Relaxed surfaces of RePt2 (Immm)

Miller indices refer to the conventional cell with roughly a = 2.8 Å, b = 4.0 Å, c = 8.3 Å. A slab's termination, or an adsorbate's site, needn't be the most stable one. Unless it was free, the lattice is the bulk crystal's, which may come from another functional.

A (110) slab (14 Pt and 7 Re atoms), relaxed in r2SCAN with the first 9 atoms held:
21
Lattice="4.7563 0 0 -2.3252 4.1493 0 0 0 28.0626" pbc="T T F"
Pt 3.981 1.32 11.774
Re 1.593 2.719 11.774
Pt -0.795 4.118 11.774
Pt 2.327 1.328 14.031
Pt 0.021 2.679 14.031
Re 2.389 4.078 14.031
Re 0.755 1.288 16.288
Pt 3.123 2.687 16.288
Pt 0.817 4.038 16.288
Pt 2.324 1.253 7.198
Pt -0.043 2.641 7.198
Re 2.427 4.142 7.384
Re 0.725 1.238 9.38
Pt 3.107 2.641 9.536
Pt 0.785 4.002 9.536
Pt 1.563 0.005 18.527
Pt -0.76 1.366 18.527
Re 1.622 2.769 18.682
Re 2.352 4.014 20.679
Pt 2.391 1.366 20.865
Pt 0.023 2.753 20.865

A (001) slab (8 Pt and 4 Re atoms), relaxed in r2SCAN:
12
Lattice="2.7526 0 0 0 3.9434 0 0 0 29.5043" pbc="T T F"
Pt 0 0 7.336
Re 1.376 1.972 8.568
Pt 0 0 9.978
Pt 1.376 1.972 11.365
Re 0 0 12.688
Pt 1.376 1.972 14.04
Pt 0 0 15.464
Re 1.376 1.972 16.816
Pt 0 0 18.139
Pt 1.376 1.972 19.526
Re 0 0 20.936
Pt 1.376 1.972 22.168

A (013) slab (14 Pt and 7 Re atoms), relaxed in r2SCAN:
21
Lattice="2.7526 0 0 1.3763 7.1992 0 0 0 28.0588" pbc="T T F"
Pt 2.753 1.643 7.303
Pt 1.376 4.192 7.273
Re 2.753 6.494 7.414
Re 1.376 2.549 9.463
Pt 2.753 0.182 9.553
Pt 2.753 4.928 9.575
Pt 2.753 3.372 11.74
Pt 1.376 0.949 11.826
Re 1.376 5.766 11.771
Re 2.753 1.801 14.029
Pt 1.376 4.184 14.036
Pt 2.753 6.618 14.022
Pt 1.376 2.654 16.233
Pt 2.753 0.231 16.319
Re 2.753 5.036 16.288
Pt 2.753 3.421 18.506
Pt 1.376 5.874 18.483
Re 1.376 1.054 18.596
Re 1.376 4.308 20.645
Pt 2.753 1.959 20.756
Pt 2.753 6.61 20.786

A (015) slab (20 Pt and 10 Re atoms), relaxed in r2SCAN:
30
Lattice="2.7526 0 0 1.3763 10.6785 0 0 0 29.1113" pbc="T T F"
Pt 1.376 9.567 7.351
Re 2.753 7.316 7.889
Pt 1.376 5.032 8.2
Pt 2.753 2.563 8.755
Re 1.376 0.274 9.218
Pt 1.376 8.607 9.811
Pt 2.753 6.211 10.312
Re 1.376 3.872 10.697
Pt 2.753 1.56 11.254
Pt 2.753 9.883 11.821
Re 1.376 7.519 12.279
Pt 2.753 5.178 12.759
Pt 1.376 2.828 13.325
Re 2.753 0.501 13.792
Pt 2.753 8.836 14.281
Pt 1.376 6.456 14.83
Re 2.753 4.112 15.32
Pt 1.376 1.785 15.786
Pt 1.376 10.114 16.352
Re 2.753 7.773 16.833
Pt 1.376 5.409 17.29
Pt 2.753 3.054 17.857
Re 1.376 0.742 18.414
Pt 1.376 9.081 18.799
Pt 2.753 6.685 19.3
Re 1.376 4.34 19.893
Pt 2.753 2.05 20.356
Pt 2.753 10.26 20.911
Re 1.376 7.976 21.223
Pt 2.753 5.725 21.76
